Relaxed structures from a DFT study of an adlayer of SiCl on Mo(110)

They can include metastable forms and reference structures, such as a clean host or a free molecule. Learned potentials proposed many of the starting structures, and made any amorphous part.

A slab (Cl14Mo64Si14), relaxed in rev-vdW-DF2 with the first 32 atoms held:
92
Lattice="10.9074 0 0 -3.6358 10.2836 0 0 0 25" pbc="T T F"
Mo 0 0 6
Mo 2.727 0 6
Mo 5.454 0 6
Mo 8.181 0 6
Mo -0.909 2.571 6
Mo 1.818 2.571 6
Mo 4.545 2.571 6
Mo 7.272 2.571 6
Mo -1.818 5.142 6
Mo 0.909 5.142 6
Mo 3.636 5.142 6
Mo 6.363 5.142 6
Mo -2.727 7.713 6
Mo 0 7.713 6
Mo 2.727 7.713 6
Mo 5.454 7.713 6
Mo 0.909 1.285 8.226
Mo 3.636 1.285 8.226
Mo 6.363 1.285 8.226
Mo 9.089 1.285 8.226
Mo 0 3.856 8.226
Mo 2.727 3.856 8.226
Mo 5.454 3.856 8.226
Mo 8.181 3.856 8.226
Mo -0.909 6.427 8.226
Mo 1.818 6.427 8.226
Mo 4.545 6.427 8.226
Mo 7.272 6.427 8.226
Mo -1.818 8.998 8.226
Mo 0.909 8.998 8.226
Mo 3.636 8.998 8.226
Mo 6.363 8.998 8.226
Mo -0.913 2.581 10.425
Mo 7.28 2.584 10.393
Mo -1.818 5.143 10.39
Mo -2.712 7.728 10.434
Mo 5.439 7.732 10.438
Mo 4.554 10.27 10.429
Mo 1.82 2.547 10.502
Mo 4.522 2.61 10.532
Mo 0.921 5.123 10.495
Mo 3.592 5.138 10.47
Mo 6.321 5.134 10.455
Mo 0.02 7.715 10.451
Mo 2.706 7.711 10.483
Mo -3.615 10.272 10.466
Mo -0.859 10.268 10.488
Mo 1.817 10.279 10.461
Mo 0.916 1.27 12.569
Mo 9.114 1.251 12.6
Mo 6.405 1.405 12.575
Mo 8.162 3.871 12.573
Mo -0.942 6.38 12.611
Mo 4.539 6.432 12.628
Mo 7.281 6.418 12.608
Mo -0.063 3.809 12.704
Mo 5.416 3.919 12.693
Mo -1.761 8.986 12.709
Mo 3.657 9.067 12.714
Mo 3.664 1.299 12.849
Mo 1.79 6.446 12.751
Mo 6.462 8.92 12.76
Mo 0.932 9.028 12.79
Mo 2.669 3.809 12.876
Si 5.634 0.372 14.547
Si 7.278 2.716 14.507
Si 8.599 5.422 14.472
Si 10.068 2.197 14.575
Si 3.415 5.449 14.555
Si 5.934 6.963 14.577
Si 0.045 7.295 14.562
Si 2.616 7.98 14.63
Si 5.084 9.959 14.562
Si -0.677 10.034 14.73
Si -3.095 9.41 14.848
Si 0.938 3.782 14.974
Si 2.808 2.268 15.087
Cl 5.726 3.854 15.436
Si 0.785 1.216 15.923
Cl 8.481 2.529 16.343
Cl 5.982 0.882 16.516
Cl 8.412 5.397 16.507
Cl 3.132 5.344 16.573
Cl 5.646 6.812 16.595
Cl 0.064 6.945 16.561
Cl -2.837 8.366 16.629
Cl 5.267 9.9 16.617
Cl 2.736 8.238 16.669
Cl -0.272 9.837 16.761
Cl 0.428 4.075 16.989
Cl 3.479 2.53 17.079
Cl 0.566 1.103 17.985

A slab (Cl14Mo64Si14), relaxed in rev-vdW-DF2 with the first 32 atoms held:
92
Lattice="10.9074 0 0 -3.6358 10.2836 0 0 0 25" pbc="T T F"
Mo 0 0 6
Mo 2.727 0 6
Mo 5.454 0 6
Mo 8.181 0 6
Mo -0.909 2.571 6
Mo 1.818 2.571 6
Mo 4.545 2.571 6
Mo 7.272 2.571 6
Mo -1.818 5.142 6
Mo 0.909 5.142 6
Mo 3.636 5.142 6
Mo 6.363 5.142 6
Mo -2.727 7.713 6
Mo 0 7.713 6
Mo 2.727 7.713 6
Mo 5.454 7.713 6
Mo 0.909 1.285 8.226
Mo 3.636 1.285 8.226
Mo 6.363 1.285 8.226
Mo 9.089 1.285 8.226
Mo 0 3.856 8.226
Mo 2.727 3.856 8.226
Mo 5.454 3.856 8.226
Mo 8.181 3.856 8.226
Mo -0.909 6.427 8.226
Mo 1.818 6.427 8.226
Mo 4.545 6.427 8.226
Mo 7.272 6.427 8.226
Mo -1.818 8.998 8.226
Mo 0.909 8.998 8.226
Mo 3.636 8.998 8.226
Mo 6.363 8.998 8.226
Mo 7.271 2.585 10.424
Mo 9.971 2.557 10.368
Mo 9.081 5.144 10.402
Mo 0.918 5.16 10.446
Mo 5.452 7.723 10.428
Mo 4.552 10.271 10.427
Mo 5.454 0.012 10.474
Mo 1.834 2.54 10.463
Mo 4.544 2.604 10.534
Mo 3.588 5.149 10.465
Mo 6.331 5.123 10.462
Mo -2.699 7.721 10.458
Mo 0.021 7.724 10.505
Mo 2.703 7.729 10.477
Mo -3.599 10.262 10.465
Mo -0.853 10.266 10.492
Mo -0.01 3.768 12.499
Mo 9.13 1.242 12.582
Mo 0.907 1.267 12.553
Mo 8.188 3.851 12.621
Mo 4.513 6.428 12.624
Mo 7.239 6.432 12.602
Mo 3.68 9.006 12.647
Mo 6.44 1.378 12.655
Mo 5.421 3.915 12.701
Mo -0.991 6.32 12.703
Mo 3.613 1.373 12.81
Mo 2.677 3.85 12.826
Mo 1.737 6.52 12.822
Mo -1.776 8.987 12.786
Mo 6.442 8.952 12.792
Mo 0.958 9.176 12.834
Si -0.805 2.481 14.428
Si 0.635 4.891 14.49
Si 8.382 5.499 14.548
Si -0.144 7.588 14.547
Si 4.896 10.077 14.516
Si 7.314 2.738 14.613
Si 3.346 5.492 14.579
Si 5.869 7.08 14.554
Si 2.782 0.007 14.745
Si 5.382 0.614 14.651
Si 2.539 8.218 14.656
Si -3.23 9.53 14.922
Si 2.556 2.516 14.999
Cl 5.65 3.945 15.361
Si 0.625 1.41 15.865
Cl 8.302 2.65 16.491
Cl 0.309 4.345 16.485
Cl 5.79 1.06 16.623
Cl 3.059 5.545 16.597
Cl 8.271 5.559 16.588
Cl 5.553 6.966 16.559
Cl -0.118 7.243 16.559
Cl 5.127 10.049 16.557
Cl 2.612 8.407 16.698
Cl -2.99 8.581 16.769
Cl -0.473 10.087 16.785
Cl 3.295 2.753 16.971
Cl 0.346 1.475 17.924

A slab (Cl14Mo64Si14), relaxed in rev-vdW-DF2 with the first 32 atoms held:
92
Lattice="10.9074 0 0 -3.6358 10.2836 0 0 0 25" pbc="T T F"
Mo 0 0 6
Mo 2.727 0 6
Mo 5.454 0 6
Mo 8.181 0 6
Mo -0.909 2.571 6
Mo 1.818 2.571 6
Mo 4.545 2.571 6
Mo 7.272 2.571 6
Mo -1.818 5.142 6
Mo 0.909 5.142 6
Mo 3.636 5.142 6
Mo 6.363 5.142 6
Mo -2.727 7.713 6
Mo 0 7.713 6
Mo 2.727 7.713 6
Mo 5.454 7.713 6
Mo 0.909 1.285 8.226
Mo 3.636 1.285 8.226
Mo 6.363 1.285 8.226
Mo 9.089 1.285 8.226
Mo 0 3.856 8.226
Mo 2.727 3.856 8.226
Mo 5.454 3.856 8.226
Mo 8.181 3.856 8.226
Mo -0.909 6.427 8.226
Mo 1.818 6.427 8.226
Mo 4.545 6.427 8.226
Mo 7.272 6.427 8.226
Mo -1.818 8.998 8.226
Mo 0.909 8.998 8.226
Mo 3.636 8.998 8.226
Mo 6.363 8.998 8.226
Mo 1.813 2.574 10.444
Mo 4.509 2.576 10.426
Mo 9.967 2.571 10.392
Mo 3.619 5.165 10.449
Mo 6.362 5.155 10.434
Mo -0.894 10.244 10.443
Mo 4.573 10.268 10.45
Mo 7.269 10.256 10.419
Mo 5.473 0.03 10.511
Mo 7.243 2.557 10.486
Mo 9.077 5.107 10.465
Mo 0.899 5.156 10.481
Mo -2.706 7.704 10.522
Mo 0.02 7.712 10.454
Mo 2.734 7.724 10.466
Mo 5.458 7.722 10.459
Mo 0.855 1.235 12.481
Mo 9.082 1.307 12.623
Mo -0.028 3.721 12.635
Mo 5.435 3.804 12.587
Mo 3.609 1.336 12.68
Mo 6.394 1.269 12.704
Mo 8.187 3.842 12.745
Mo 2.705 3.993 12.71
Mo -0.904 6.374 12.744
Mo 4.569 6.421 12.684
Mo 7.269 6.395 12.664
Mo -1.782 9.004 12.725
Mo 3.688 9.04 12.669
Mo 0.899 9.064 12.716
Mo 1.811 6.573 12.757
Mo 6.49 8.982 12.859
Si 1.865 2.479 14.42
Si 0.813 4.966 14.505
Si 4.943 10.166 14.532
Si 4.592 2.611 14.573
Si 6.381 4.76 14.556
Si 8.721 5.54 14.642
Si 5.782 7.395 14.605
Si -0.07 7.689 14.593
Si 3.277 5.739 14.679
Si 2.475 8.501 14.663
Si -0.562 10.264 14.65
Si 9.523 2.577 14.766
Si -3.028 9.665 14.931
Cl 6.205 1.445 15.389
Si 0.407 1.52 15.881
Cl 3.564 2.955 16.401
Cl 0.536 4.47 16.505
Cl 8.835 0.017 16.588
Cl 6.046 4.426 16.569
Cl 8.588 5.902 16.643
Cl 0.116 7.422 16.608
Cl 5.646 7.382 16.627
Cl 3.548 0.094 16.661
Cl 8.653 2.927 16.677
Cl 3.139 5.865 16.732
Cl 2.645 8.874 16.676
Cl -2.752 8.851 16.855
Cl 0.72 1.646 17.937

A slab (Cl15Mo64Si15), relaxed in rev-vdW-DF2 with the first 32 atoms held:
94
Lattice="10.9074 0 0 -3.6358 10.2836 0 0 0 25" pbc="T T F"
Mo 0 0 6
Mo 2.727 0 6
Mo 5.454 0 6
Mo 8.181 0 6
Mo -0.909 2.571 6
Mo 1.818 2.571 6
Mo 4.545 2.571 6
Mo 7.272 2.571 6
Mo -1.818 5.142 6
Mo 0.909 5.142 6
Mo 3.636 5.142 6
Mo 6.363 5.142 6
Mo -2.727 7.713 6
Mo 0 7.713 6
Mo 2.727 7.713 6
Mo 5.454 7.713 6
Mo 0.909 1.285 8.226
Mo 3.636 1.285 8.226
Mo 6.363 1.285 8.226
Mo 9.089 1.285 8.226
Mo 0 3.856 8.226
Mo 2.727 3.856 8.226
Mo 5.454 3.856 8.226
Mo 8.181 3.856 8.226
Mo -0.909 6.427 8.226
Mo 1.818 6.427 8.226
Mo 4.545 6.427 8.226
Mo 7.272 6.427 8.226
Mo -1.818 8.998 8.226
Mo 0.909 8.998 8.226
Mo 3.636 8.998 8.226
Mo 6.363 8.998 8.226
Mo 2.694 0.007 10.429
Mo 5.482 0.02 10.38
Mo 1.78 2.57 10.432
Mo 4.528 2.557 10.409
Mo 0.894 5.145 10.429
Mo -0.025 7.714 10.392
Mo 2.764 7.691 10.395
Mo 4.583 10.279 10.438
Mo 7.247 2.57 10.472
Mo 9.964 2.602 10.463
Mo 3.641 5.118 10.487
Mo 9.063 5.167 10.491
Mo -2.727 7.736 10.527
Mo 5.483 7.685 10.492
Mo -3.611 10.279 10.506
Mo 6.358 5.156 10.577
Mo 0.893 9.021 12.411
Mo 6.418 1.159 12.616
Mo 3.583 1.257 12.584
Mo 2.637 3.867 12.582
Mo 1.855 6.498 12.61
Mo 3.623 8.873 12.612
Mo 9.068 1.327 12.673
Mo 0.858 1.411 12.718
Mo 5.311 3.543 12.741
Mo -0.033 3.908 12.693
Mo -0.796 6.469 12.663
Mo 6.302 9.033 12.707
Mo 8.058 3.844 12.777
Mo 4.734 6.23 12.878
Mo 7.562 6.655 12.935
Mo -1.771 9.164 13.159
Si 6.429 4.913 14.431
Si 2.053 9.783 14.43
Si 1.167 5.134 14.523
Si 0.214 8.003 14.461
Si 4.613 10.149 14.498
Si 4.997 1.925 14.63
Si 3.792 4.457 14.633
Si -1.73 5.098 14.558
Si 3.288 7.151 14.622
Si -3.536 10.166 14.619
Si 2.551 0.706 14.717
Si 5.973 7.531 14.668
Si 8.703 2.511 14.905
Si 0.129 2.605 14.911
Si -2.089 7.669 15.022
Cl 1.128 8.901 16.288
Cl 0.87 5.849 16.443
Cl 6.194 4.666 16.45
Cl 4.029 9.873 16.461
Cl 10.61 0.118 16.617
Cl 5.401 1.708 16.622
Cl 3.349 3.938 16.575
Cl 9.042 5.143 16.605
Cl 3.455 7.012 16.671
Cl 6.286 7.585 16.697
Cl 2.606 0.781 16.753
Cl 8.277 2.372 16.931
Cl 0.524 2.965 16.927
Cl -1.667 8.031 17.052
Cl 2.181 9.663 18.776

A slab (Cl15Mo64Si15), relaxed in rev-vdW-DF2 with the first 32 atoms held:
94
Lattice="10.9074 0 0 -3.6358 10.2836 0 0 0 25" pbc="T T F"
Mo 0 0 6
Mo 2.727 0 6
Mo 5.454 0 6
Mo 8.181 0 6
Mo -0.909 2.571 6
Mo 1.818 2.571 6
Mo 4.545 2.571 6
Mo 7.272 2.571 6
Mo -1.818 5.142 6
Mo 0.909 5.142 6
Mo 3.636 5.142 6
Mo 6.363 5.142 6
Mo -2.727 7.713 6
Mo 0 7.713 6
Mo 2.727 7.713 6
Mo 5.454 7.713 6
Mo 0.909 1.285 8.226
Mo 3.636 1.285 8.226
Mo 6.363 1.285 8.226
Mo 9.089 1.285 8.226
Mo 0 3.856 8.226
Mo 2.727 3.856 8.226
Mo 5.454 3.856 8.226
Mo 8.181 3.856 8.226
Mo -0.909 6.427 8.226
Mo 1.818 6.427 8.226
Mo 4.545 6.427 8.226
Mo 7.272 6.427 8.226
Mo -1.818 8.998 8.226
Mo 0.909 8.998 8.226
Mo 3.636 8.998 8.226
Mo 6.363 8.998 8.226
Mo 2.702 0.009 10.442
Mo 5.443 0.011 10.423
Mo -0.891 2.581 10.433
Mo 1.836 2.567 10.435
Mo 7.263 2.58 10.437
Mo 3.648 5.13 10.44
Mo 6.364 5.136 10.441
Mo 2.734 7.715 10.417
Mo 5.456 7.72 10.435
Mo 7.27 10.272 10.436
Mo 8.195 0.001 10.467
Mo 4.527 2.574 10.485
Mo -1.815 5.147 10.476
Mo 0.891 5.164 10.493
Mo -2.697 7.704 10.5
Mo -0.021 7.7 10.462
Mo 0.886 1.288 12.597
Mo 6.376 1.275 12.643
Mo 9.085 1.306 12.646
Mo 8.255 3.844 12.641
Mo 4.543 6.437 12.583
Mo 7.258 6.414 12.634
Mo 1.814 6.465 12.601
Mo 0.88 8.968 12.559
Mo 5.497 3.829 12.749
Mo 0.04 3.853 12.662
Mo -1.811 9.004 12.703
Mo 3.568 9.022 12.686
Mo 3.634 1.235 12.775
Mo 2.72 3.9 12.761
Mo 6.351 8.951 12.777
Mo -0.895 6.439 13.727
Si 10.62 0.38 14.523
Si 1.923 2.321 14.535
Si 7.967 7.763 14.549
Si 7.715 0.513 14.564
Si 5.112 2.064 14.603
Si 6.952 4.823 14.567
Si 4.066 5.044 14.559
Si 1.155 5.175 14.563
Si 4.814 7.867 14.586
Si 1.968 8.083 14.615
Si -1.411 4.202 14.732
Si -0.245 9.678 14.701
Si -0.76 6.709 16.304
Cl 9.761 3.214 16.508
Cl 10.752 0.283 16.554
Cl 7.719 0.615 16.599
Cl 5.04 1.949 16.645
Cl 1.994 2.392 16.58
Cl 7.023 4.742 16.623
Cl 4.024 4.917 16.602
Cl 4.869 7.872 16.643
Cl 1.222 5.508 16.717
Cl 7.893 7.776 16.651
Si -0.109 8.885 17.008
Cl 1.827 8.878 17.811
Cl -1.303 5.931 18.246
Si -1.008 9.619 19.141
Cl 3.246 1.266 19.534
Cl -3.036 9.551 19.512
Cl -0.159 8.423 20.583

A slab (Cl15Mo64Si15), relaxed in rev-vdW-DF2 with the first 32 atoms held:
94
Lattice="10.9074 0 0 -3.6358 10.2836 0 0 0 25" pbc="T T F"
Mo 0 0 6
Mo 2.727 0 6
Mo 5.454 0 6
Mo 8.181 0 6
Mo -0.909 2.571 6
Mo 1.818 2.571 6
Mo 4.545 2.571 6
Mo 7.272 2.571 6
Mo -1.818 5.142 6
Mo 0.909 5.142 6
Mo 3.636 5.142 6
Mo 6.363 5.142 6
Mo -2.727 7.713 6
Mo 0 7.713 6
Mo 2.727 7.713 6
Mo 5.454 7.713 6
Mo 0.909 1.285 8.226
Mo 3.636 1.285 8.226
Mo 6.363 1.285 8.226
Mo 9.089 1.285 8.226
Mo 0 3.856 8.226
Mo 2.727 3.856 8.226
Mo 5.454 3.856 8.226
Mo 8.181 3.856 8.226
Mo -0.909 6.427 8.226
Mo 1.818 6.427 8.226
Mo 4.545 6.427 8.226
Mo 7.272 6.427 8.226
Mo -1.818 8.998 8.226
Mo 0.909 8.998 8.226
Mo 3.636 8.998 8.226
Mo 6.363 8.998 8.226
Mo 5.459 0.007 10.417
Mo 8.188 0 10.415
Mo 4.542 2.613 10.444
Mo 9.997 2.551 10.429
Mo 0.903 5.148 10.445
Mo 3.636 5.149 10.435
Mo 2.717 7.708 10.402
Mo -0.908 10.282 10.448
Mo 1.806 2.565 10.457
Mo 7.266 2.589 10.493
Mo 6.354 5.135 10.455
Mo 9.072 5.129 10.501
Mo -2.698 7.701 10.483
Mo -0.022 7.715 10.481
Mo 5.487 7.732 10.466
Mo -3.624 10.254 10.518
Mo 9.059 1.248 12.648
Mo 3.736 1.318 12.553
Mo -0.058 3.803 12.634
Mo 1.862 6.427 12.632
Mo 4.506 6.46 12.611
Mo 0.982 9.012 12.624
Mo 3.668 9.033 12.57
Mo 6.37 1.321 12.669
Mo 2.676 3.853 12.714
Mo 5.428 3.898 12.707
Mo 8.2 3.878 12.73
Mo 7.218 6.404 12.682
Mo 6.362 8.987 12.707
Mo 0.954 1.242 12.761
Mo -0.835 6.432 12.806
Mo -1.829 9.02 12.779
Si -0.689 2.269 14.503
Si 0.665 5.016 14.547
Si 3.958 0.035 14.648
Si 2.598 2.243 14.624
Si 3.444 5.282 14.649
Si -2.513 7.344 14.555
Si 3.015 7.765 14.594
Si 4.495 10.233 14.602
Si 6.489 2.873 14.747
Si 5.878 5.623 14.739
Si 0.448 7.666 14.657
Si -1.99 10.219 14.999
Cl 8.237 4.101 15.422
Cl 5.873 8.954 15.772
Si 7.06 1.167 16.3
Cl -0.679 2.008 16.548
Cl 2.924 2.708 16.624
Cl 0.591 4.85 16.597
Cl 8.378 6.983 16.593
Cl 5.105 0.33 16.699
Cl 0.395 7.841 16.739
Cl -2.235 10.068 17.058
Si 5.572 5.84 17.245
Cl 3.634 6.52 17.686
Cl 5.685 3.855 17.907
Cl 7.648 1.165 18.295
Si 6.52 6.731 19.256
Cl 6.498 8.778 19.347
Cl 8.421 6.035 19.648
Cl 5.333 6.037 20.785

A slab (Cl15Mo64Si15), relaxed in rev-vdW-DF2 with the first 32 atoms held:
94
Lattice="10.9074 0 0 -3.6358 10.2836 0 0 0 25" pbc="T T F"
Mo 0 0 6
Mo 2.727 0 6
Mo 5.454 0 6
Mo 8.181 0 6
Mo -0.909 2.571 6
Mo 1.818 2.571 6
Mo 4.545 2.571 6
Mo 7.272 2.571 6
Mo -1.818 5.142 6
Mo 0.909 5.142 6
Mo 3.636 5.142 6
Mo 6.363 5.142 6
Mo -2.727 7.713 6
Mo 0 7.713 6
Mo 2.727 7.713 6
Mo 5.454 7.713 6
Mo 0.909 1.285 8.226
Mo 3.636 1.285 8.226
Mo 6.363 1.285 8.226
Mo 9.089 1.285 8.226
Mo 0 3.856 8.226
Mo 2.727 3.856 8.226
Mo 5.454 3.856 8.226
Mo 8.181 3.856 8.226
Mo -0.909 6.427 8.226
Mo 1.818 6.427 8.226
Mo 4.545 6.427 8.226
Mo 7.272 6.427 8.226
Mo -1.818 8.998 8.226
Mo 0.909 8.998 8.226
Mo 3.636 8.998 8.226
Mo 6.363 8.998 8.226
Mo 4.557 2.528 10.408
Mo 7.302 2.535 10.42
Mo -0.893 2.582 10.434
Mo 1.81 2.57 10.417
Mo 3.621 5.135 10.385
Mo 6.334 5.136 10.448
Mo 9.071 5.16 10.416
Mo -0.906 10.275 10.438
Mo 0.008 0.018 10.466
Mo 0.901 5.161 10.477
Mo 0.026 7.705 10.519
Mo 2.716 7.682 10.508
Mo 5.435 7.735 10.487
Mo 8.145 7.73 10.472
Mo 1.861 10.253 10.471
Mo 4.573 10.274 10.497
Mo 5.481 3.739 12.53
Mo 2.767 3.895 12.532
Mo 3.706 1.333 12.611
Mo 0.012 3.863 12.598
Mo 8.158 3.887 12.589
Mo 1.06 1.311 12.687
Mo 9.164 1.4 12.708
Mo 4.372 6.247 12.684
Mo -1.12 6.375 12.704
Mo 7.088 6.498 12.665
Mo 3.677 8.876 12.739
Mo -1.822 8.967 12.688
Mo 0.873 9.13 12.687
Mo 6.411 1.27 12.812
Mo 6.542 9.205 12.919
Mo 1.588 6.54 13.081
Si 5.417 7.672 14.446
Si 8.23 0.01 14.507
Si 2.417 2.631 14.527
Si 5.818 5.164 14.452
Si -0.289 7.774 14.514
Si 2.645 0.093 14.616
Si -0.331 2.315 14.55
Si 7.55 2.641 14.586
Si 2.99 5.316 14.649
Si 8.396 5.479 14.555
Si 0.221 5.132 14.682
Si 2.315 8.324 14.736
Si 5.021 0.56 14.779
Si -3.124 9.575 15.188
Cl 5.491 4.197 16.228
Cl 8.144 5.91 16.532
Cl 5.501 7.403 16.509
Cl 4.675 10.228 16.527
Cl -0.165 1.764 16.552
Cl 2.666 2.514 16.557
Cl 7.997 2.837 16.597
Cl -0.564 8.026 16.551
Cl 0.054 4.878 16.722
Cl 2.978 5.477 16.701
Cl 5.25 1.009 16.795
Cl 2.39 8.321 16.787
Si -3.089 9.355 17.949
Cl 2.244 0.093 18.589
Cl 7.965 7.557 19.007
Cl 6.314 10.269 19.09

A slab (Cl15Mo64Si15), relaxed in rev-vdW-DF2 with the first 32 atoms held:
94
Lattice="10.9074 0 0 -3.6358 10.2836 0 0 0 25" pbc="T T F"
Mo 0 0 6
Mo 2.727 0 6
Mo 5.454 0 6
Mo 8.181 0 6
Mo -0.909 2.571 6
Mo 1.818 2.571 6
Mo 4.545 2.571 6
Mo 7.272 2.571 6
Mo -1.818 5.142 6
Mo 0.909 5.142 6
Mo 3.636 5.142 6
Mo 6.363 5.142 6
Mo -2.727 7.713 6
Mo 0 7.713 6
Mo 2.727 7.713 6
Mo 5.454 7.713 6
Mo 0.909 1.285 8.226
Mo 3.636 1.285 8.226
Mo 6.363 1.285 8.226
Mo 9.089 1.285 8.226
Mo 0 3.856 8.226
Mo 2.727 3.856 8.226
Mo 5.454 3.856 8.226
Mo 8.181 3.856 8.226
Mo -0.909 6.427 8.226
Mo 1.818 6.427 8.226
Mo 4.545 6.427 8.226
Mo 7.272 6.427 8.226
Mo -1.818 8.998 8.226
Mo 0.909 8.998 8.226
Mo 3.636 8.998 8.226
Mo 6.363 8.998 8.226
Mo 8.198 0.028 10.411
Mo 0.891 5.14 10.43
Mo 3.635 5.127 10.435
Mo 6.363 5.148 10.447
Mo 2.687 7.679 10.413
Mo -3.619 10.274 10.446
Mo 2.749 0.005 10.475
Mo 5.449 0.012 10.486
Mo -0.905 2.568 10.457
Mo 1.829 2.575 10.456
Mo 4.554 2.562 10.452
Mo 7.274 2.58 10.453
Mo -1.821 5.149 10.452
Mo -0.021 7.733 10.457
Mo 5.455 7.694 10.468
Mo 8.171 7.711 10.457
Mo 1.786 6.371 12.512
Mo 3.617 8.962 12.451
Mo 9.137 1.285 12.584
Mo 0.014 3.849 12.577
Mo 5.434 3.876 12.575
Mo -1.818 9.002 12.64
Mo 3.628 1.355 12.669
Mo 7.283 6.402 12.657
Mo 0.936 1.275 12.77
Mo 6.375 1.299 12.838
Mo 2.696 3.91 12.789
Mo 8.2 3.859 12.77
Mo -0.896 6.447 12.776
Mo 4.477 6.399 12.808
Mo 6.355 8.951 12.799
Mo 0.917 9.023 12.98
Si 2.858 7.889 14.445
Si 4.449 10.117 14.359
Si 4.338 2.941 14.532
Si 6.49 4.854 14.522
Si -2.469 7.627 14.541
Si -1.007 10.242 14.549
Si 10.582 0.302 14.624
Si 1.14 3.007 14.6
Si -1.121 4.704 14.589
Si 7.906 2.323 14.652
Si 0.577 7.13 14.712
Si 5.807 7.347 14.673
Si 5.099 0.432 14.79
Si 2.759 5.608 14.982
Cl 3.916 9.47 16.252
Cl 4.104 3.264 16.536
Cl 6.746 4.667 16.532
Cl 2.439 0.061 16.577
Cl 1.102 2.853 16.632
Cl -1.094 4.853 16.62
Cl -2.473 7.583 16.58
Cl 10.413 0.086 16.661
Cl 8.181 2.131 16.687
Cl 5.497 7.228 16.725
Cl 0.573 7.578 16.747
Cl 5.242 0.599 16.868
Si 2.831 5.911 17.956
Cl 2.972 7.841 18.784
Cl 4.425 5.009 18.992
Cl 1.204 5.098 18.986

A slab (Cl15Mo64Si15), relaxed in rev-vdW-DF2 with the first 32 atoms held:
94
Lattice="10.9074 0 0 -3.6358 10.2836 0 0 0 25" pbc="T T F"
Mo 0 0 6
Mo 2.727 0 6
Mo 5.454 0 6
Mo 8.181 0 6
Mo -0.909 2.571 6
Mo 1.818 2.571 6
Mo 4.545 2.571 6
Mo 7.272 2.571 6
Mo -1.818 5.142 6
Mo 0.909 5.142 6
Mo 3.636 5.142 6
Mo 6.363 5.142 6
Mo -2.727 7.713 6
Mo 0 7.713 6
Mo 2.727 7.713 6
Mo 5.454 7.713 6
Mo 0.909 1.285 8.226
Mo 3.636 1.285 8.226
Mo 6.363 1.285 8.226
Mo 9.089 1.285 8.226
Mo 0 3.856 8.226
Mo 2.727 3.856 8.226
Mo 5.454 3.856 8.226
Mo 8.181 3.856 8.226
Mo -0.909 6.427 8.226
Mo 1.818 6.427 8.226
Mo 4.545 6.427 8.226
Mo 7.272 6.427 8.226
Mo -1.818 8.998 8.226
Mo 0.909 8.998 8.226
Mo 3.636 8.998 8.226
Mo 6.363 8.998 8.226
Mo 2.679 0.008 10.442
Mo 5.462 0.007 10.379
Mo 8.198 0.017 10.376
Mo -0.865 2.546 10.449
Mo 4.553 2.631 10.407
Mo 7.284 2.563 10.439
Mo 9.073 5.148 10.437
Mo 0.003 7.713 10.442
Mo 2.735 7.696 10.424
Mo 0.02 0 10.476
Mo 1.822 2.568 10.527
Mo 0.914 5.137 10.514
Mo 3.593 5.147 10.509
Mo 6.311 5.135 10.478
Mo 5.445 7.712 10.469
Mo 8.172 7.706 10.451
Mo 3.856 1.267 12.389
Mo 3.547 9.218 12.482
Mo 8.986 1.259 12.561
Mo 8.149 3.713 12.571
Mo 0.93 9.02 12.583
Mo -0.036 3.807 12.662
Mo 5.513 3.758 12.67
Mo -0.988 6.412 12.71
Mo 7.199 6.351 12.669
Mo -1.821 8.971 12.651
Mo 6.357 9.031 12.679
Mo 1.704 6.449 12.779
Mo 4.406 6.518 12.759
Mo 2.642 3.769 13.093
Mo 1.002 1.228 13.193
Si 3.1 0.103 14.421
Si 2.869 8.042 14.444
Si 10.053 2.265 14.517
Cl 4.366 4.828 14.491
Si 0.133 7.773 14.543
Si 4.534 10.226 14.511
Si -1.376 4.806 14.569
Si -2.564 7.432 14.642
Si 5.832 7.403 14.582
Si 4.53 2.006 14.662
Mo 6.912 2.032 14.695
Si 7.207 4.613 14.756
Si 1.614 5.153 14.963
Si -3.12 9.831 14.962
Si 2.229 2.344 15.139
Cl 5.725 9.721 16.27
Cl -0.121 5.001 16.375
Cl 5.454 6.768 16.539
Cl 2.953 8.622 16.538
Cl 9.74 2.271 16.574
Cl 0.138 8.015 16.58
Cl 8.374 6.838 16.672
Si 6.367 0.854 16.754
Si 6.752 3.544 16.775
Cl 2.626 5.656 16.753
Cl -2.346 9.937 16.941
Cl 1.919 2.63 17.172
Cl 4.518 0.606 17.676
Cl 4.976 3.842 17.774
Cl 8.037 4.138 18.303
Cl 7.518 0.693 18.509
